Relaxed structures: GaAs0.875Sb0.125/In0.5625Ga0.4375P on GaAs(001)

Each layer is strained to the substrate's lattice, and an alloy is one quasirandom cell.

A superlattice of the two layers (As21Ga35In13P24Sb3), relaxed in r2SCAN:
96
Lattice="7.9917 0 0 0 7.9917 0 0 0 34.4477" pbc="T T T"
Ga 0.065 4.011 0.666
Ga 3.928 4.01 0.68
Ga 7.983 7.974 0.721
Ga 4.006 7.972 0.759
As 1.995 3.997 2.156
Sb 5.995 4.024 2.202
As 1.992 7.984 2.155
As 6 7.969 2.188
Ga 2.004 1.992 3.577
Ga 1.995 5.995 3.597
Ga 5.988 1.911 3.663
Ga 5.997 6.089 3.722
As 0.019 1.98 5.016
As 3.978 1.981 5.056
As 0.027 6.01 5.076
As 3.969 6.01 5.076
Ga 0.003 3.968 6.441
Ga 0.019 0.028 6.467
Ga 3.979 0.004 6.499
Ga 3.994 3.992 6.48
As 1.98 0.024 7.89
As 6.014 0.017 7.886
As 1.977 3.975 7.89
As 6.016 3.976 7.886
Ga 1.99 1.983 9.337
Ga 1.915 6.01 9.252
Ga 6.089 5.993 9.276
Ga 6.001 1.996 9.352
As 0.015 1.977 10.777
As 3.979 1.972 10.76
As 0.021 6.019 10.776
Sb 3.986 6.004 10.773
Ga 3.894 3.889 12.23
Ga 0.079 3.994 12.153
Ga 0.004 0.01 12.263
Ga 3.995 0.09 12.309
As 2.004 0.024 13.718
As 5.99 0.041 13.719
As 1.971 3.973 13.697
Sb 6.001 3.971 13.691
Ga 2.02 5.989 15.113
Ga 1.993 2.004 15.165
Ga 5.965 6.079 15.166
Ga 5.995 1.93 15.258
As 0.001 6.034 16.493
As 0.022 1.956 16.591
As 3.973 2.063 16.64
As 3.991 5.939 16.594
Ga 4.011 4.021 18.122
In 7.969 4.03 18.117
In 0.001 7.954 18.229
In 3.986 7.977 18.207
P 2.09 4.089 19.51
P 5.898 4 19.582
P 2 7.894 19.741
P 5.983 0.003 19.767
In 2.01 2.069 21.042
Ga 5.973 2.059 21.002
Ga 2.018 5.919 21.004
Ga 5.972 5.938 20.99
P 4.001 5.891 22.328
P 7.984 5.879 22.296
P 4.114 2.101 22.442
P 7.868 2.108 22.415
Ga 4.035 4.034 23.785
Ga 7.95 4.034 23.777
In 4.032 7.955 23.793
In 7.947 7.953 23.791
P 1.998 4.002 25.039
P 5.992 4.105 25.162
P 2.004 0.008 25.257
P 5.978 7.885 25.377
In 2.024 2.074 26.689
In 5.977 2.064 26.688
In 2.022 5.932 26.683
Ga 5.981 5.929 26.68
P 4.115 5.867 28.142
P 7.883 5.951 28.051
P 0.002 2.02 28.18
P 4.004 2.129 28.269
In 7.933 7.94 29.6
In 4.051 7.956 29.593
Ga 4.045 4.04 29.664
In 7.957 4.031 29.673
P 2.104 4.115 31.028
P 1.999 7.864 31.036
P 5.901 3.998 31.165
P 5.989 7.989 31.217
In 2.018 1.983 32.405
Ga 5.973 2.007 32.509
Ga 2.027 6.002 32.452
Ga 5.972 5.983 32.507
P 0.025 5.992 33.786
P 3.976 6.01 33.828
P 4.059 1.975 33.898
P 7.928 1.994 33.856
